Relaxed crystal structures

SrCO3 (Pmmn), relaxed in r2SCAN+rVV10:
{"group": "Pmmn", "origin": 2, "cell": {"a": 4.946, "b": 5.2, "c": 4.433}, "sites": [["Sr", "2a", 0.25, 0.25, 0.1191], ["C", "2b", 0.25, 0.75, 0.4935], ["O", "2b", 0.25, 0.75, 0.2017], ["O", "4e", 0.25, 0.5351, 0.6363]]}

MgCO3 (Pnma), relaxed in r2SCAN+rVV10:
{"group": "Pnma", "cell": {"a": 5.798, "b": 7.525, "c": 4.323}, "sites": [["Mg", "4a", 0, 0, 0], ["C", "4c", 0.1336, 0.25, 0.4968], ["O", "4c", 0.0471, 0.25, 0.2252], ["O", "8d", 0.1825, 0.1025, 0.6327]]}

MgCO3 (R32), relaxed in r2SCAN+rVV10:
{"group": "R32", "cell": {"a": 9.365, "c": 7.572}, "sites": [["Mg", "3a", 0, 0, 0], ["Mg", "9d", 0.5386, 0, 0], ["C", "3b", 0, 0, 0.5], ["C", "9e", 0.4619, 0, 0.5], ["O", "9e", 0.8635, 0, 0.5], ["O", "9e", 0.5978, 0, 0.5], ["O", "18f", 0.4656, 0.1392, 0.5069]]}

MgCO3 (Cmcm), relaxed in r2SCAN+rVV10:
{"group": "Cmcm", "cell": {"a": 3.144, "b": 8.194, "c": 7.35}, "sites": [["Mg", "4a", 0, 0, 0], ["C", "4c", 0, 0.2845, 0.25], ["O", "4c", 0, 0.1292, 0.25], ["O", "8f", 0, 0.3641, 0.0987]]}

MgCO3 (Pnma), relaxed in r2SCAN+rVV10:
{"group": "Pnma", "cell": {"a": 11.673, "b": 7.442, "c": 4.353}, "sites": [["Mg", "8d", 0.1261, 0.003, 0.873], ["C", "4c", 0.1942, 0.25, 0.3673], ["C", "4c", 0.9439, 0.25, 0.6255], ["O", "4c", 0.1532, 0.25, 0.0964], ["O", "4c", 0.9022, 0.25, 0.3539], ["O", "8d", 0.2167, 0.1009, 0.505], ["O", "8d", 0.966, 0.1003, 0.762]]}

BeCO3 (P3121), relaxed in r2SCAN+rVV10:
{"group": "P3_121", "cell": {"a": 4.313, "c": 7.977}, "sites": [["Be", "3b", 0.1464, 0, "5/6"], ["C", "3a", 0.442, 0, "1/3"], ["O", "3a", 0.1347, 0, "1/3"], ["O", "6c", 0.48, 0.8004, 0.4369]]}
